Relaxed surfaces of Co2FeAl (Fm-3m)

Miller indices refer to the conventional cell with roughly a = 5.7 Å. A slab's termination, or an adsorbate's site, needn't be the most stable one. Unless it was free, the lattice is the bulk crystal's, which may come from another functional.

A (110) slab (5 Al, 10 Co and 5 Fe atoms, net moment 25.3 μB), relaxed in RPBE:
20
Lattice="4.0654 0 0 0 5.7494 0 0 0 22.2709" pbc="T T F"
Al 0 2.875 6.979
Fe 0 0 7.129
Co 2.033 1.44 7.142
Co 2.033 4.31 7.142
Al 2.033 0 9.128
Co 0 1.443 9.095
Fe 2.033 2.875 9.084
Co 0 4.306 9.095
Fe 0 0 11.135
Co 2.033 1.442 11.135
Al 0 2.875 11.135
Co 2.033 4.308 11.135
Al 2.033 0 13.143
Co 0 1.443 13.176
Fe 2.033 2.875 13.187
Co 0 4.306 13.176
Fe 0 0 15.142
Co 2.033 1.44 15.129
Co 2.033 4.31 15.129
Al 0 2.875 15.292

A (110) slab with H added as an adsorbate (10 Al, 20 Co, 10 Fe and 1 H atoms, net moment 50 μB), relaxed in RPBE with the first 24 atoms held:
41
Lattice="4.0654 5.7494 0 -4.0654 5.7494 0 0 0 22.2709" pbc="T T F"
Al 0 2.875 5.729
Al 0 8.624 5.729
Fe 0 0 5.879
Co -2.033 4.31 5.892
Co 2.033 4.31 5.892
Fe 0 5.749 5.879
Co -2.033 7.189 5.892
Co 2.033 7.189 5.892
Co 0 1.443 7.845
Fe -2.033 2.875 7.834
Fe 2.033 2.875 7.834
Co 0 4.306 7.845
Co 0 7.193 7.845
Co 0 10.055 7.845
Al -2.033 5.749 7.878
Al 2.033 5.749 7.878
Fe 0 0 9.885
Al 0 2.875 9.885
Co -2.033 4.308 9.885
Co 2.033 4.308 9.885
Fe 0 5.749 9.885
Co -2.033 7.191 9.885
Co 2.033 7.191 9.885
Al 0 8.624 9.885
Co -0.002 1.441 11.923
Fe -2.031 2.882 11.939
Co 0.002 4.307 11.924
Al -2.03 5.749 11.882
Al 2.036 5.749 11.893
Co 0.002 7.192 11.924
Fe -2.031 8.617 11.939
Co -0.002 10.057 11.923
Co -2.031 4.329 13.878
Co 2.034 4.306 13.87
Fe 0.032 5.749 13.908
Fe 4.055 5.749 13.927
Co -2.031 7.17 13.878
Co 2.034 7.193 13.87
Al 0.002 2.871 14.041
Al 0.002 8.627 14.041
H -2.392 5.749 14.811

A (110) slab with H added as an adsorbate (10 Al, 20 Co, 10 Fe and 1 H atoms, net moment 49.9 μB), relaxed in RPBE with the first 24 atoms held:
41
Lattice="4.0654 5.7494 0 -4.0654 5.7494 0 0 0 22.2709" pbc="T T F"
Al 0 2.875 5.729
Al 0 8.624 5.729
Fe 0 0 5.879
Co -2.033 4.31 5.892
Co 2.033 4.31 5.892
Fe 0 5.749 5.879
Co -2.033 7.189 5.892
Co 2.033 7.189 5.892
Co 0 1.443 7.845
Fe -2.033 2.875 7.834
Fe 2.033 2.875 7.834
Co 0 4.306 7.845
Co 0 7.193 7.845
Co 0 10.055 7.845
Al -2.033 5.749 7.878
Al 2.033 5.749 7.878
Fe 0 0 9.885
Al 0 2.875 9.885
Co -2.033 4.308 9.885
Co 2.033 4.308 9.885
Fe 0 5.749 9.885
Co -2.033 7.191 9.885
Co 2.033 7.191 9.885
Al 0 8.624 9.885
Co -0.002 1.44 11.924
Fe -2.033 2.877 11.933
Co 0.002 4.309 11.924
Al -2.033 5.749 11.88
Al 2.033 5.749 11.893
Co 0.002 7.19 11.924
Fe -2.033 8.621 11.933
Co -0.002 10.058 11.924
Co -2.033 4.315 13.869
Co 2.033 4.308 13.869
Fe 0.01 5.749 13.925
Fe 4.055 5.749 13.925
Co -2.033 7.184 13.869
Co 2.033 7.191 13.869
Al 0 2.875 14.043
Al 0 8.624 14.043
H -2.033 5.749 14.816

A (110) slab with CH3 added as an adsorbate (10 Al, 1 C, 20 Co, 10 Fe and 3 H atoms, net moment 50.1 μB), relaxed in RPBE with the first 24 atoms held:
44
Lattice="4.0654 5.7494 0 -4.0654 5.7494 0 0 0 22.2709" pbc="T T F"
Al 0 2.875 5.729
Al 0 8.624 5.729
Fe 0 0 5.879
Co -2.033 4.31 5.892
Co 2.033 4.31 5.892
Fe 0 5.749 5.879
Co -2.033 7.189 5.892
Co 2.033 7.189 5.892
Co 0 1.443 7.845
Fe -2.033 2.875 7.834
Fe 2.033 2.875 7.834
Co 0 4.306 7.845
Co 0 7.193 7.845
Co 0 10.055 7.845
Al -2.033 5.749 7.878
Al 2.033 5.749 7.878
Fe 0 0 9.885
Al 0 2.875 9.885
Co -2.033 4.308 9.885
Co 2.033 4.308 9.885
Fe 0 5.749 9.885
Co -2.033 7.191 9.885
Co 2.033 7.191 9.885
Al 0 8.624 9.885
Co 0.006 1.441 11.921
Fe -2.025 2.891 11.944
Co 0.003 4.309 11.918
Al -2.031 5.749 11.898
Al 2.051 5.749 11.884
Co 0.003 7.19 11.918
Fe -2.025 8.608 11.944
Co 0.006 10.058 11.921
Co 2.046 4.311 13.865
Co -2.022 4.36 13.926
Fe 0.078 5.749 13.869
Fe 4.053 5.749 13.937
Co -2.022 7.139 13.926
Co 2.046 7.188 13.865
Al 0.008 2.881 14.002
Al 0.008 8.618 14.002
C -2.586 5.749 15.524
H -2.001 4.86 15.885
H -2 6.639 15.885
H -3.524 5.75 16.116

A (110) slab (10 Al, 20 Co and 10 Fe atoms, net moment 50.3 μB), relaxed in RPBE with the first 24 atoms held:
40
Lattice="4.0654 5.7494 0 -4.0654 5.7494 0 0 0 22.2709" pbc="T T F"
Al 0 2.875 5.729
Al 0 8.624 5.729
Fe 0 0 5.879
Co -2.033 4.31 5.892
Co 2.033 4.31 5.892
Fe 0 5.749 5.879
Co -2.033 7.189 5.892
Co 2.033 7.189 5.892
Co 0 1.443 7.845
Fe -2.033 2.875 7.834
Fe 2.033 2.875 7.834
Co 0 4.306 7.845
Co 0 7.193 7.845
Co 0 10.055 7.845
Al -2.033 5.749 7.878
Al 2.033 5.749 7.878
Fe 0 0 9.885
Al 0 2.875 9.885
Co -2.033 4.308 9.885
Co 2.033 4.308 9.885
Fe 0 5.749 9.885
Co -2.033 7.191 9.885
Co 2.033 7.191 9.885
Al 0 8.624 9.885
Co 0.001 1.442 11.925
Fe -2.032 2.875 11.937
Co 0.001 4.307 11.925
Al -2.032 5.749 11.891
Al 2.034 5.749 11.892
Co 0.001 7.191 11.925
Fe -2.032 8.624 11.937
Co 0.001 10.057 11.925
Co -2.032 4.312 13.876
Co 2.034 4.309 13.877
Fe -4.064 5.749 13.894
Fe 0 5.749 13.894
Co -2.032 7.187 13.876
Co 2.034 7.19 13.876
Al 0.001 2.874 14.04
Al 0.001 8.624 14.04
